Relaxed structures: Pm-3m HoRh(110) on I4/mcm Ni2B(101)

2 cells of HoRh(110) on 2 of Ni2B(101), with [1-10] along [010]; the film is strained by +3.1% and −4.2% in the plane and +0.6% along its normal. The learned potential PET-MAD placed the film on the substrate, for up to three pairs of terminations. DFT then relaxed up to 6 Å on each side of the interface, with the rest of the substrate held and the rest of the film rigid, and the same atoms of each slab alone.

The interface (14 B, 10 Ho, 28 Ni and 10 Rh atoms), relaxed in r2SCAN+rVV10:
62
Lattice="-2.9812 3.9169 0 -5.1463 -3.9169 0 0 0 35.84" pbc="T T F"
Ni -7.22 -0.366 7.069
Ni -3.156 -0.366 7.069
B -3.245 -2.459 7.311
B -2.163 1.458 7.311
Ni -5.236 -2.011 7.466
Ni -4.153 1.906 7.466
Ni -5.272 0.1 8.539
Ni -1.208 0.1 8.539
B -4.334 -3.286 8.803
B -3.251 0.631 8.803
Ni -3.293 -1.483 9.131
Ni -2.211 2.434 9.131
Ni -5.357 -2.031 10.181
Ni -4.274 1.886 10.181
B -4.334 -0.203 10.42
B -0.27 -0.203 10.42
Ni -6.361 0.294 10.682
Ni -2.297 0.294 10.682
Ni -3.389 -1.538 11.764
Ni -2.307 2.379 11.764
B -5.421 -1.033 12.024
B -1.357 -1.033 12.024
Ni -5.476 -3.126 12.285
Ni -4.393 0.791 12.285
Ni -6.445 0.249 13.363
Ni -2.396 0.201 13.376
B -6.507 -1.845 13.58
B -5.423 2.031 13.687
Ni -4.46 -1.332 13.892
Ni -3.397 2.535 13.886
Ni -5.583 -3.196 14.859
Ni -4.429 0.719 15.026
B -3.539 -2.659 15.223
B -2.443 1.224 15.202
Ni -6.526 -0.921 15.447
Ni -2.488 -0.879 15.55
B -4.64 -3.514 16.535
Ni -4.514 -1.452 16.736
Ni -3.383 2.445 16.671
Ni -5.668 0.789 17.01
Ni -1.482 0.857 16.985
B -3.646 0.464 17.223
Ho -2.227 -1.304 18.857
Ho -4.722 -3.376 19.068
Rh -4.909 -0.4 19.106
Rh -2.508 1.557 19.118
Rh -3.487 -2.353 21.42
Ho -6.27 -1.4 21.448
Rh -0.941 -0.408 21.419
Ho -3.715 0.58 21.413
Ho -4.781 -3.346 23.793
Ho -2.208 -1.387 23.793
Rh -4.985 -0.408 23.793
Rh -2.412 1.55 23.793
Ho -6.269 -1.388 26.218
Ho -3.696 0.57 26.218
Rh -3.493 -2.368 26.298
Rh -0.92 -0.41 26.298
Rh -4.98 -0.411 28.47
Rh -2.407 1.548 28.47
Ho -4.779 -3.346 28.685
Ho -2.205 -1.387 28.685

The strained slab of Pm-3m HoRh(110) alone (10 Ho and 10 Rh atoms), relaxed in r2SCAN+rVV10:
20
Lattice="-2.9812 3.9169 0 -5.1463 -3.9169 0 0 0 23.04" pbc="T T F"
Ho -4.78 -3.353 6.728
Ho -2.206 -1.395 6.728
Rh -4.983 -0.417 6.929
Rh -2.41 1.542 6.929
Rh -3.494 -2.375 9.073
Ho -6.271 -1.395 9.141
Rh -0.921 -0.416 9.073
Ho -3.698 0.563 9.141
Ho -4.781 -3.354 11.518
Ho -2.208 -1.395 11.518
Rh -4.985 -0.416 11.518
Rh -2.412 1.542 11.518
Ho -6.269 -1.396 13.942
Ho -3.696 0.562 13.942
Rh -3.493 -2.376 14.023
Rh -0.919 -0.418 14.023
Rh -4.98 -0.418 16.195
Rh -2.407 1.54 16.195
Ho -4.778 -3.354 16.409
Ho -2.205 -1.395 16.409
